Relaxed crystal structures

SrGeOS2 (P212121), relaxed in r2SCAN:
{"group": "P2_12_12_1", "cell": {"a": 4.687, "b": 8.108, "c": 12.204}, "sites": [["Sr", "4a", 0.1111, 0.0796, 0.1433], ["Ge", "4a", 0.2393, 0.3436, 0.5689], ["O", "4a", 0.0216, 0.8229, 0.0373], ["S", "4a", 0.1082, 0.2621, 0.73], ["S", "4a", 0.0908, 0.4159, 0.0315]]}

(H3O)GeF5 (P21), relaxed in r2SCAN:
{"group": "P2_1", "cell": {"a": 8.247, "b": 4.856, "c": 5.988, "beta": 112.81}, "sites": [["Ge", "2a", 0.1763, 0, 0.0723], ["F", "2a", -0.0268, 0.1969, 0.0732], ["F", "2a", 0.3596, 0.8218, 0.053], ["F", "2a", 0.3057, 0.2966, 0.2084], ["F", "2a", 0.2057, 0.8715, 0.3546], ["F", "2a", 0.1193, 0.1273, 0.7756], ["O", "2a", 0.3316, 0.3908, 0.6434], ["H", "2a", 0.3194, 0.3544, 0.4735], ["H", "2a", 0.2463, 0.2784, 0.6866], ["H", "2a", 0.4552, 0.3579, 0.762]]}

GePO2F5 (I212121), relaxed in r2SCAN:
{"group": "I2_12_12_1", "cell": {"a": 8.375, "b": 7.407, "c": 9.056}, "sites": [["Ge", "4c", 0, 0.25, 0.2551], ["P", "4b", 0.25, 0.1793, 0], ["F", "4a", 0.0536, 0, 0.25], ["O", "8d", 0.1483, 0.2906, 0.1003], ["F", "8d", 0.3546, 0.0506, 0.0887], ["F", "8d", 0.1503, 0.2872, 0.3801]]}

GePO2F5 (I212121), relaxed in r2SCAN:
{"group": "I2_12_12_1", "cell": {"a": 11.465, "b": 5.108, "c": 8.184}, "sites": [["Ge", "4c", 0, 0.25, 0.0753], ["P", "4b", 0.25, 0.4807, 0], ["F", "4a", 0.025, 0, 0.25], ["O", "8d", 0.1606, 0.3266, 0.0926], ["F", "8d", 0.1931, 0.6675, 0.8798], ["F", "8d", 0.0269, 0.002, 0.9396]]}

GePO2F5 (C2), relaxed in r2SCAN:
{"group": "C2", "cell": {"a": 10.144, "b": 7.103, "c": 7.273, "beta": 82.89}, "sites": [["Ge", "4c", 0.0001, 0, 0.2505], ["P", "4c", 0.2042, 0.3408, 0.2446], ["O", "4c", 0.1536, 0.1435, 0.2642], ["O", "4c", 0.8514, 0.8471, 0.2389], ["F", "2a", 0, 0.0789, 0], ["F", "2b", 0, 0.9242, 0.5], ["F", "4c", 0.9003, 0.1919, 0.3176], ["F", "4c", 0.0995, 0.8112, 0.1798], ["F", "4c", 0.1374, 0.4661, 0.3982], ["F", "4c", 0.1611, 0.4313, 0.0719]]}

KAlGeO4 (P63), relaxed in r2SCAN:
{"group": "P6_3", "cell": {"a": 5.234, "c": 9.041}, "sites": [["K", "2a", 0, 0, 0.25], ["Al", "2b", "1/3", "2/3", 0.0605], ["Ge", "2b", "1/3", "2/3", 0.4441], ["O", "6c", 0.6342, 0.0007, 1.0017], ["O", "2b", "1/3", "2/3", 0.2522]]}

GeSO3F4 (C2), relaxed in r2SCAN:
{"group": "C2", "cell": {"a": 9.848, "b": 7.17, "c": 7.332, "beta": 88.22}, "sites": [["Ge", "4c", 0.002, 0, 0.25], ["S", "4c", 0.2041, 0.3427, 0.2713], ["O", "4c", 0.1649, 0.1439, 0.274], ["O", "4c", 0.8498, 0.8399, 0.2149], ["F", "2a", 0, 0.0685, 0], ["F", "2b", 0, 0.9332, 0.5], ["F", "4c", 0.9022, 0.1904, 0.2979], ["F", "4c", 0.1041, 0.8139, 0.1996], ["O", "4c", 0.1646, 0.4547, 0.4209], ["F", "4c", 0.1363, 0.4183, 0.0989]]}
